Relaxed point defects in BaSrMo2O6 (Fm-3m)

Each is one defect in a periodic cell, named by the atoms that it adds and removes. Nearby atoms may have rearranged, and its site needn't be the most stable one. Unless it was free, the lattice is the bulk crystal's, which may come from another functional.

One O vacancy (Ba8Mo16O47Sr8), relaxed in r2SCAN:
79
Lattice="-8.093 0 -7.9461 0 -8.093 -7.9461 -16.1861 -16.1861 -15.8921" pbc="T T T"
Ba -20.251 -24.27 -27.824
O -22.245 -20.23 -25.831
O -18.142 -22.248 -23.833
O -18.206 -18.205 -23.834
Sr -20.245 -16.179 -23.819
Mo -14.27 -22.256 -21.852
O -18.211 -16.162 -21.854
O -18.163 -20.223 -21.85
O -14.209 -20.223 -21.85
Mo -18.203 -18.202 -21.85
O -16.186 -18.163 -21.84
Mo -14.169 -18.202 -21.85
Ba -16.186 -20.204 -19.852
O -18.215 -18.197 -19.867
O -14.157 -18.197 -19.867
Sr -16.186 -16.192 -19.852
O -18.212 -14.167 -19.866
O -14.161 -14.167 -19.866
Ba -16.186 -12.141 -19.859
Mo -14.152 -18.209 -17.879
O -12.137 -18.209 -17.879
Mo -10.122 -18.209 -17.879
O -14.152 -16.189 -17.872
Mo -18.205 -14.165 -17.879
O -16.186 -14.177 -17.911
Mo -14.167 -14.165 -17.879
O -12.14 -14.163 -17.879
O -18.207 -12.139 -17.879
O -14.165 -12.139 -17.879
O -10.127 -12.137 -17.885
O -14.23 -14.154 -15.887
O -10.119 -14.158 -15.891
Sr -16.186 -12.092 -15.918
Ba -12.158 -12.149 -15.879
O -14.166 -10.112 -15.888
O -10.122 -10.128 -15.89
Sr -12.127 -8.086 -15.873
O -12.106 -14.163 -13.906
Mo -10.117 -14.163 -13.906
O -8.093 -14.163 -13.906
O -10.118 -12.164 -13.903
O -8.093 -10.163 -13.917
O -12.14 -10.116 -13.906
Mo -10.11 -10.123 -13.908
Mo -6.076 -10.123 -13.908
O -14.161 -8.069 -13.908
O -10.07 -8.102 -13.908
O -6.116 -8.102 -13.908
Sr -12.152 -12.147 -11.938
O -10.113 -10.121 -11.923
O -6.073 -10.121 -11.923
Ba -12.121 -8.084 -11.932
Sr -8.093 -8.14 -11.893
O -10.049 -6.078 -11.924
O -6.137 -6.078 -11.924
O -8.093 -10.116 -9.933
Mo -6.064 -10.116 -9.933
O -4.049 -10.116 -9.933
Mo -2.034 -10.116 -9.933
O -10.114 -8.094 -9.932
O -6.072 -8.094 -9.932
O -2.034 -8.096 -9.926
Mo -10.112 -6.068 -9.933
O -8.093 -6.055 -9.9
Mo -6.074 -6.068 -9.933
O -4.047 -6.07 -9.933
Ba -8.093 -8.092 -7.952
Sr -8.093 -4.041 -7.96
Ba -8.093 -0.029 -7.959
O -6.068 -6.065 -7.945
Ba -4.028 -4.056 -7.933
O -6.064 -2.035 -7.944
Mo -6.069 -6.07 -5.96
O -4.08 -6.07 -5.96
Mo -1.916 -6.07 -5.96
O -6.068 -4.071 -5.957
O -4.047 -2.023 -5.96
Sr -4.034 -4.054 -3.992
O 0 -2.023 -1.987
